Relaxed structures: R-3c TeO3(01-12) on Fm-3m LiCl(100)

1 cell of TeO3(01-12) on 2 of LiCl(100), with [01-1-1] along [001]; the film is strained by +4.1% and −1.9% in the plane and +0.4% along its normal. The learned potential PET-MAD placed the film on the substrate, for up to three pairs of terminations. DFT then relaxed up to 6 Å on each side of the interface, with the rest of the substrate held and the rest of the film rigid, and the same atoms of each slab alone.

The interface (16 Cl, 16 Li, 36 O and 12 Te atoms), relaxed in r2SCAN+rVV10:
80
Lattice="3.5939 3.5939 0 -3.5939 3.5939 0 0 0 56" pbc="T T F"
Cl -3.591 3.591 7.117
Cl 0.003 3.591 7.117
Li -1.794 1.8 7.293
Li 1.8 1.8 7.293
Li -3.585 3.6 9.658
Li 0.009 3.6 9.658
Cl -1.797 5.388 9.724
Cl 1.797 5.388 9.724
Cl 0 0 12.242
Li -1.797 1.797 12.242
Li 1.797 1.797 12.242
Cl 0 3.594 12.242
Li 0 0 14.784
Cl -1.797 1.797 14.784
Cl 1.797 1.797 14.784
Li 0 3.594 14.784
Cl 0 0 17.325
Li -1.797 1.797 17.325
Li 1.797 1.797 17.325
Cl 0 3.594 17.325
Li 0 0 19.866
Cl -1.797 1.797 19.866
Cl 1.797 1.797 19.866
Li 0 3.594 19.866
Li 1.79 5.381 22.231
Cl -0.001 7.182 22.409
Li 1.8 1.801 22.519
Cl -0.012 3.584 22.56
Cl 1.751 1.767 25.002
Li -0.052 3.268 25.594
Li -0.378 5.959 26.591
Cl -1.118 1.226 26.803
O -0.316 4.122 27.322
O -0.188 6.335 28.586
O 1.147 1.425 28.67
Te -0.608 4.477 29.072
Te -0.617 0.934 29.167
O -1.139 2.713 29.618
O 1.206 4.036 29.633
O -0.028 0.518 30.92
O -0.953 5.072 30.881
O 0.068 2.876 32.199
O 1.39 5.157 32.231
Te -0.403 1.089 32.701
Te -0.406 4.681 32.681
O 2.722 2.893 33.187
O -2.196 4.2 33.155
O -0.734 1.694 34.479
O 0.141 4.276 34.481
O 1.596 1.76 35.805
O 0.274 6.665 35.776
Te -0.2 1.286 36.262
Te -0.199 4.879 36.262
O -0.671 3.094 36.749
O 1.598 4.401 36.718
O 0.342 0.883 38.043
O -0.533 5.489 38.042
O 0.475 3.272 39.338
O -1.797 1.961 39.368
Te 0.002 1.486 39.825
Te 0.001 5.08 39.825
O 3.124 3.294 40.312
O -1.795 4.602 40.28
O -0.333 2.096 41.605
O 0.543 4.678 41.606
O 1.998 2.162 42.931
O -2.918 3.473 42.901
Te 0.208 1.682 43.44
Te 0.203 5.268 43.366
O -0.283 3.493 43.933
O 1.994 4.786 43.9
O -0.239 5.905 45.126
O 0.772 1.302 45.283
O -1.392 2.317 46.475
O 0.984 3.657 46.544
Te 0.399 5.454 46.819
Te 0.423 1.856 47.16
O -1.273 4.901 47.531
O 0.035 7.152 47.616
O 0.049 2.341 48.847

The strained slab of R-3c TeO3(01-12) alone (36 O and 12 Te atoms), relaxed in r2SCAN+rVV10:
48
Lattice="3.5939 3.5939 0 -3.5939 3.5939 0 0 0 35.84" pbc="T T F"
O -0.29 4.048 7.142
O -0.272 6.428 8.401
O 1.042 1.481 8.489
Te -0.65 4.525 8.811
Te -0.63 0.936 9.158
O -1.194 2.726 9.444
O 1.168 4.088 9.495
O -0.983 5.069 10.705
O -0.009 0.496 10.852
O 0.043 2.881 12.067
O 1.375 5.164 12.099
Te -0.434 4.696 12.524
Te -0.424 1.105 12.606
O -2.219 4.215 13.033
O 2.7 2.908 13.065
O -0.756 1.709 14.358
O 0.119 4.292 14.359
O 1.574 1.775 15.684
O 0.252 6.68 15.654
Te -0.223 1.301 16.141
Te -0.221 4.895 16.141
O -0.693 3.109 16.628
O 1.576 4.416 16.596
O 0.32 0.898 17.922
O -0.556 5.504 17.92
O -1.819 1.976 19.246
O 0.453 3.287 19.217
Te -0.02 1.502 19.703
Te -0.022 5.096 19.703
O 3.101 3.31 20.19
O -1.817 4.617 20.159
O -0.355 2.111 21.483
O 0.52 4.693 21.484
O 1.975 2.177 22.809
O -2.94 3.488 22.779
Te 0.18 5.283 23.245
Te 0.186 1.698 23.318
O -0.305 3.508 23.812
O 1.972 4.801 23.778
O -0.261 5.92 25.005
O 0.75 1.317 25.162
O -1.414 2.332 26.354
O 0.961 3.672 26.423
Te 0.376 5.469 26.697
Te 0.401 1.871 27.038
O -1.295 4.916 27.41
O 0.012 7.168 27.494
O 0.027 2.357 28.726
